Relaxed structures from a DFT study of interstitial Au in Al2O3 (R-3c)

They can include metastable forms and reference structures, such as a clean host or a free molecule. Learned potentials proposed many of the starting structures, and made any amorphous part.

A periodic cell (Al76AuO114, net moment 1 μB), relaxed in HSE06:
191
Lattice="4.7596 10.9917 -4.3321 7.1393 -9.6178 -4.3321 -11.8989 -1.374 -4.3321" pbc="T T T"
Al 0.023 -0.001 -11.078
Al 0.026 -2.784 -10.607
Al -2.376 1.39 -10.589
Al 2.381 1.389 -10.589
O -2.691 -2.905 -9.851
O -0.799 -4.203 -9.763
O 1.662 -2.864 -9.751
O -0.614 -1.244 -9.767
O 4.002 -1.246 -9.766
O 6.204 0.01 -9.768
O 4.022 1.274 -9.757
O -3.113 5.388 -9.751
O -3.103 -5.379 -9.749
O -3.28 0.033 -9.737
O 1.484 0.025 -9.736
O -0.717 1.268 -9.744
O -3.108 2.873 -9.743
O 1.649 2.867 -9.744
O -0.927 4.118 -9.744
Al 7.133 -1.38 -9.034
Al -2.196 -1.325 -8.983
Al -4.758 -5.506 -8.902
Al 0.038 -5.532 -8.898
Al 2.376 -1.374 -8.909
Al -4.753 2.793 -8.905
Al 0.001 2.757 -8.901
Al 4.753 2.764 -8.913
Al -2.401 6.862 -8.887
Au -4.44 -2.177 -8.761
Al -4.768 -8.251 -8.415
Al -2.305 -4.127 -8.442
Al 2.366 -4.128 -8.423
Al 0.048 0.039 -8.414
Al 4.735 0.022 -8.435
Al 9.518 -0.01 -8.419
Al -2.376 4.124 -8.418
Al 2.375 4.125 -8.421
Al -4.761 8.248 -8.425
Al -4.748 0.156 -8.245
O 5.587 -1.486 -7.743
O 5.469 1.554 -7.658
O -3.836 -9.616 -7.579
O -6.419 -8.36 -7.571
O -1.654 -8.35 -7.578
O -4.035 -6.781 -7.574
O 0.732 -6.763 -7.584
O -6.225 -5.502 -7.583
O -1.444 -5.504 -7.576
O 3.295 -5.496 -7.57
O 5.471 -4.255 -7.591
O 0.729 -4.233 -7.562
O -1.662 -2.598 -7.554
O 3.066 -2.641 -7.584
O 7.86 -2.645 -7.616
O 0.919 -1.361 -7.573
O 10.481 -1.392 -7.634
O -6.452 -0.106 -7.584
O -1.632 -0.097 -7.588
O 3.107 -0.105 -7.566
O 7.83 -0.135 -7.621
O 0.742 1.508 -7.574
O 10.248 1.472 -7.568
O 8.052 2.742 -7.572
O -6.208 2.751 -7.573
O -1.446 2.757 -7.572
O 3.289 2.766 -7.578
O -4.027 4.038 -7.583
O 0.726 4.018 -7.579
O 5.488 4.026 -7.567
O -6.387 5.603 -7.597
O -1.662 5.601 -7.576
O 3.106 5.609 -7.577
O -3.842 6.871 -7.58
O -6.395 8.132 -7.59
O -4.036 9.74 -7.589
O -4.001 -4.301 -7.533
O -6.513 -2.689 -7.483
O -3.982 1.585 -7.54
O 0.923 6.862 -7.549
O -1.668 8.117 -7.537
O -3.971 -1.041 -7.024
Al 4.673 -2.809 -6.75
Al 9.551 -2.768 -6.782
Al -7.149 -6.865 -6.736
Al -2.381 -6.866 -6.736
Al 2.371 -6.862 -6.725
Al -0.006 -2.74 -6.726
Al -7.155 1.386 -6.727
Al -2.337 1.394 -6.69
Al 2.381 1.393 -6.728
Al 7.102 1.371 -6.736
Al -4.75 5.501 -6.737
Al -0.011 5.487 -6.738
Al 4.757 5.5 -6.736
Al -2.398 9.63 -6.742
Al 6.923 -1.44 -6.554
Al -4.816 -2.76 -6.493
Al -4.756 -5.52 -6.253
Al -0.008 -5.486 -6.255
Al 2.352 -1.364 -6.251
Al 0.008 2.764 -6.25
Al 4.758 2.756 -6.26
Al 2.388 6.857 -6.254
Al 7.135 6.875 -6.261
Al 2.377 -9.593 -6.249
Al 4.753 -5.513 -6.244
Al -7.181 -1.376 -6.239
Al -2.379 -1.343 -6.187
Al -9.522 2.747 -6.247
Al -4.738 2.764 -6.237
Al -2.398 6.874 -6.25
O 6.003 0.127 -5.842
O 6.137 -2.832 -5.483
O 4.027 -9.733 -5.4
O 1.647 -8.113 -5.415
O 6.407 -8.132 -5.395
O -0.925 -6.861 -5.415
O 3.833 -6.873 -5.398
O -3.11 -5.614 -5.398
O 1.635 -5.61 -5.409
O 6.406 -5.616 -5.403
O -5.492 -4.049 -5.355
O -0.743 -4.002 -5.412
O 3.984 -4.039 -5.417
O -8.091 -2.753 -5.394
O 1.435 -2.743 -5.409
O -10.254 -1.48 -5.413
O -0.73 -1.472 -5.391
O 3.981 -1.519 -5.401
O -7.879 0.116 -5.409
O 1.637 0.125 -5.409
O -10.446 1.376 -5.408
O -5.667 1.36 -5.423
O -0.897 1.396 -5.404
O 3.781 1.421 -5.406
O -7.862 2.619 -5.411
O 6.418 2.631 -5.371
O -3.093 2.662 -5.393
O 1.636 2.657 -5.402
O -5.458 4.225 -5.401
O -0.73 4.236 -5.408
O 4.036 4.237 -5.409
O -3.301 5.505 -5.405
O 1.46 5.492 -5.408
O 6.217 5.504 -5.416
O -0.727 6.739 -5.45
O 4.036 6.752 -5.42
O 1.659 8.351 -5.431
O 6.402 8.356 -5.424
O 3.836 9.622 -5.415
O -3.314 -2.754 -5.34
O -5.59 -1.527 -5.27
O -3.036 0.176 -5.292
Al 4.752 -8.25 -4.56
Al -2.381 -4.13 -4.556
Al 2.347 -4.129 -4.569
Al -9.527 0.003 -4.568
Al -4.749 -0.003 -4.561
Al -0.001 0.014 -4.554
Al 4.677 0.024 -4.607
Al -2.384 4.132 -4.561
Al 2.384 4.127 -4.568
Al 4.765 8.246 -4.585
Al 2.374 -6.873 -4.082
Al 4.719 -2.77 -4.089
Al -0.008 -2.74 -4.082
Al -7.141 1.364 -4.084
Al 2.353 1.399 -4.082
Al -0.009 5.477 -4.1
Al 4.769 5.496 -4.093
Al -4.772 -2.749 -3.977
Al -2.377 1.392 -4.044
O 0.908 -4.122 -3.25
O 3.272 0.013 -3.25
O 3.116 5.374 -3.259
O 3.098 -5.387 -3.242
O -1.65 -2.859 -3.238
O 3.079 -2.872 -3.247
O -4.027 -1.253 -3.216
O 0.723 -1.256 -3.243
O -6.219 0.014 -3.233
O -1.444 0.015 -3.216
O -4.037 1.275 -3.219
O 0.722 1.274 -3.234
O -1.649 2.863 -3.224
O 3.097 2.871 -3.237
O 0.918 4.129 -3.236
Al -2.364 -1.365 -2.396
Al 2.365 -1.376 -2.406
Al 0 2.755 -2.39
Al -0.002 0.008 -1.912
